Relaxed structures from a DFT study of a single Ru adatom on Ru(0001) with Ti in a quarter of its top layer

They can include metastable forms and reference structures, such as a clean host or a free molecule. Learned potentials proposed many of the starting structures, and made any amorphous part.

A clean slab (Ru60Ti4), relaxed in r2SCAN+rVV10 with the first 32 atoms held:
64
Lattice="10.7864 0 0 5.3932 9.3413 0 0 0 21.9" pbc="T T F"
Ru 0 0 2
Ru 2.697 0 2
Ru 5.393 0 2
Ru 8.09 0 2
Ru 1.348 2.335 2
Ru 4.045 2.335 2
Ru 6.742 2.335 2
Ru 9.438 2.335 2
Ru 2.697 4.671 2
Ru 5.393 4.671 2
Ru 8.09 4.671 2
Ru 10.786 4.671 2
Ru 4.045 7.006 2
Ru 6.742 7.006 2
Ru 9.438 7.006 2
Ru 12.135 7.006 2
Ru 2.697 1.557 4.127
Ru 5.393 1.557 4.127
Ru 8.09 1.557 4.127
Ru 10.786 1.557 4.127
Ru 4.045 3.892 4.127
Ru 6.742 3.892 4.127
Ru 9.438 3.892 4.127
Ru 12.135 3.892 4.127
Ru 5.393 6.228 4.127
Ru 8.09 6.228 4.127
Ru 10.786 6.228 4.127
Ru 13.483 6.228 4.127
Ru 6.742 8.563 4.127
Ru 9.438 8.563 4.127
Ru 12.135 8.563 4.127
Ru 14.831 8.563 4.127
Ru 0 0 6.287
Ru 2.697 0.02 6.253
Ru 5.393 0 6.287
Ru 8.09 0.02 6.253
Ru 1.365 2.325 6.253
Ru 4.028 2.325 6.253
Ru 6.758 2.325 6.253
Ru 9.421 2.325 6.253
Ru 2.697 4.671 6.287
Ru 5.393 4.69 6.253
Ru 8.09 4.671 6.287
Ru 10.786 4.69 6.253
Ru 4.062 6.996 6.253
Ru 6.724 6.996 6.253
Ru 9.455 6.996 6.253
Ru 12.118 6.996 6.253
Ru 5.393 1.554 8.331
Ru 10.786 1.554 8.331
Ru 4.042 3.894 8.331
Ru 6.744 3.894 8.331
Ru 9.435 3.894 8.331
Ru 12.138 3.894 8.331
Ru 8.09 6.224 8.331
Ru 13.483 6.224 8.331
Ru 6.739 8.565 8.331
Ru 9.441 8.565 8.331
Ru 12.132 8.565 8.331
Ru 14.834 8.565 8.331
Ti 2.697 1.557 8.468
Ti 8.09 1.557 8.468
Ti 5.393 6.228 8.468
Ti 10.786 6.228 8.468

A clean slab (Ru60Ti4), relaxed in PBEsol with the first 32 atoms held:
64
Lattice="10.7644 0 0 5.3822 9.3222 0 0 0 21.8553" pbc="T T F"
Ru 0 0 1.996
Ru 2.691 0 1.996
Ru 5.382 0 1.996
Ru 8.073 0 1.996
Ru 1.346 2.33 1.996
Ru 4.037 2.33 1.996
Ru 6.728 2.33 1.996
Ru 9.419 2.33 1.996
Ru 2.691 4.661 1.996
Ru 5.382 4.661 1.996
Ru 8.073 4.661 1.996
Ru 10.764 4.661 1.996
Ru 4.037 6.992 1.996
Ru 6.728 6.992 1.996
Ru 9.419 6.992 1.996
Ru 12.11 6.992 1.996
Ru 2.691 1.554 4.118
Ru 5.382 1.554 4.118
Ru 8.073 1.554 4.118
Ru 10.764 1.554 4.118
Ru 4.037 3.884 4.118
Ru 6.728 3.884 4.118
Ru 9.419 3.884 4.118
Ru 12.11 3.884 4.118
Ru 5.382 6.215 4.118
Ru 8.073 6.215 4.118
Ru 10.764 6.215 4.118
Ru 13.456 6.215 4.118
Ru 6.728 8.545 4.118
Ru 9.419 8.545 4.118
Ru 12.11 8.545 4.118
Ru 14.801 8.545 4.118
Ru 2.691 0.019 6.241
Ru 8.073 0.019 6.241
Ru 1.362 2.321 6.241
Ru 4.02 2.321 6.241
Ru 6.744 2.321 6.241
Ru 9.402 2.321 6.241
Ru 5.382 4.68 6.241
Ru 10.764 4.68 6.241
Ru 4.053 6.982 6.241
Ru 6.711 6.982 6.241
Ru 9.435 6.982 6.241
Ru 12.093 6.982 6.241
Ru 0 0 6.269
Ru 5.382 0 6.269
Ru 2.691 4.661 6.269
Ru 8.073 4.661 6.269
Ru 5.382 1.551 8.31
Ru 10.764 1.551 8.31
Ru 4.034 3.886 8.31
Ru 6.73 3.886 8.31
Ru 9.416 3.886 8.31
Ru 12.113 3.886 8.31
Ru 8.073 6.212 8.31
Ru 13.456 6.212 8.31
Ru 6.725 8.547 8.31
Ru 9.421 8.547 8.31
Ru 12.107 8.547 8.31
Ru 14.804 8.547 8.31
Ti 2.691 1.554 8.45
Ti 8.073 1.554 8.45
Ti 5.382 6.215 8.45
Ti 10.764 6.215 8.45

A clean slab (Ru60Ti4), relaxed in RPBE with the first 32 atoms held:
64
Lattice="10.9376 0 0 5.4688 9.4723 0 0 0 22.207" pbc="T T F"
Ru 0 0 2.028
Ru 2.734 0 2.028
Ru 5.469 0 2.028
Ru 8.203 0 2.028
Ru 1.367 2.368 2.028
Ru 4.102 2.368 2.028
Ru 6.836 2.368 2.028
Ru 9.57 2.368 2.028
Ru 2.734 4.736 2.028
Ru 5.469 4.736 2.028
Ru 8.203 4.736 2.028
Ru 10.938 4.736 2.028
Ru 4.102 7.104 2.028
Ru 6.836 7.104 2.028
Ru 9.57 7.104 2.028
Ru 12.305 7.104 2.028
Ru 2.734 1.579 4.184
Ru 5.469 1.579 4.184
Ru 8.203 1.579 4.184
Ru 10.938 1.579 4.184
Ru 4.102 3.947 4.184
Ru 6.836 3.947 4.184
Ru 9.57 3.947 4.184
Ru 12.305 3.947 4.184
Ru 5.469 6.315 4.184
Ru 8.203 6.315 4.184
Ru 10.938 6.315 4.184
Ru 13.672 6.315 4.184
Ru 6.836 8.683 4.184
Ru 9.57 8.683 4.184
Ru 12.305 8.683 4.184
Ru 15.039 8.683 4.184
Ru 2.734 0.02 6.34
Ru 8.203 0.02 6.34
Ru 1.385 2.358 6.34
Ru 4.084 2.358 6.34
Ru 6.854 2.358 6.34
Ru 9.553 2.358 6.34
Ru 5.469 4.756 6.34
Ru 10.938 4.756 6.34
Ru 4.119 7.094 6.34
Ru 6.818 7.094 6.34
Ru 9.588 7.094 6.34
Ru 12.287 7.094 6.34
Ru 0 0 6.374
Ru 5.469 0 6.374
Ru 2.734 4.736 6.374
Ru 8.203 4.736 6.374
Ru 5.469 1.575 8.444
Ru 10.938 1.575 8.444
Ru 4.099 3.948 8.444
Ru 6.839 3.948 8.444
Ru 9.568 3.948 8.444
Ru 12.308 3.948 8.444
Ru 8.203 6.312 8.444
Ru 13.672 6.312 8.444
Ru 6.833 8.684 8.444
Ru 9.573 8.684 8.444
Ru 12.302 8.684 8.444
Ru 15.042 8.684 8.444
Ti 2.734 1.579 8.567
Ti 8.203 1.579 8.567
Ti 5.469 6.315 8.567
Ti 10.938 6.315 8.567
